Relaxed structures from a DFT study of the recoil ejection of F from the surface of Si(100)-(2×1), with one H on each dimer atom, then modified (H replaced by F: 5.1 per nm²)

They can include metastable forms, forms that only their symmetry keeps from distorting, and reference structures, such as a clean host or a free molecule. Many lattices were held, and may come from another functional. Learned potentials proposed many of the starting structures, and made any amorphous part.

A slab (6 F, 18 H and 56 Si atoms), relaxed in r2SCAN with the first 32 atoms held:
80
Lattice="10.8715 0 0 0 10.8715 0 0 0 24.4" pbc="T T F"
H 0.806 0.806 2.006
H 6.239 0.804 2
H 1.912 1.912 2.006
H 7.35 1.914 2
H 3.524 3.524 2.006
H 8.957 3.522 2
H 4.63 4.63 2.006
H 10.068 4.632 2
H 0.804 6.239 2
H 6.242 6.242 2.006
H 7.348 7.348 2.006
H 1.914 7.35 2
H 3.522 8.957 2
H 8.959 8.959 2.006
H 4.632 10.068 2
H 10.066 10.066 2.006
Si 0 0 2.928
Si 5.436 0 2.928
Si 2.718 2.718 2.928
Si 8.154 2.718 2.928
Si 0 5.436 2.928
Si 5.436 5.436 2.928
Si 2.718 8.154 2.928
Si 8.154 8.154 2.928
Si 4.077 1.359 4.287
Si 9.513 1.359 4.287
Si 1.359 4.077 4.287
Si 6.795 4.077 4.287
Si 4.077 6.795 4.287
Si 9.513 6.795 4.287
Si 1.359 9.513 4.287
Si 6.795 9.513 4.287
Si 8.136 0.018 5.644
Si 5.456 2.697 5.643
Si 10.848 2.741 5.643
Si 8.174 5.415 5.642
Si 2.7 5.454 5.644
Si 0.021 8.133 5.643
Si 5.412 8.177 5.643
Si 2.738 10.851 5.642
Si 1.357 1.361 6.92
Si 4.079 4.076 6.931
Si 6.793 6.797 6.92
Si 9.515 9.511 6.931
Si 6.797 1.357 7.07
Si 9.511 4.079 7.077
Si 1.361 6.793 7.07
Si 4.075 9.515 7.077
Si 0.01 0 8.249
Si 2.718 2.708 8.248
Si 5.446 5.436 8.249
Si 8.154 8.144 8.248
Si 5.441 0.002 8.468
Si 8.152 2.714 8.468
Si 0.005 5.438 8.468
Si 2.716 8.15 8.468
Si 9.577 1.294 9.723
Si 4.023 1.425 9.729
Si 1.424 4.013 9.723
Si 6.729 4.131 9.729
Si 4.142 6.73 9.723
Si 9.459 6.86 9.729
Si 6.86 9.449 9.723
Si 1.293 9.567 9.729
Si 2.221 0.498 10.92
Si 0.51 2.208 10.921
Si 3.239 4.916 10.923
Si 7.657 5.934 10.92
Si 5.946 7.644 10.921
Si 8.674 10.352 10.923
Si 4.944 3.21 10.957
Si 10.379 8.646 10.957
F 2.609 0.111 12.439
F 0.119 2.6 12.436
H 5.306 2.848 12.353
F 2.822 5.332 12.425
F 8.045 5.547 12.439
F 5.555 8.036 12.436
H 10.741 8.284 12.353
F 8.258 10.768 12.425
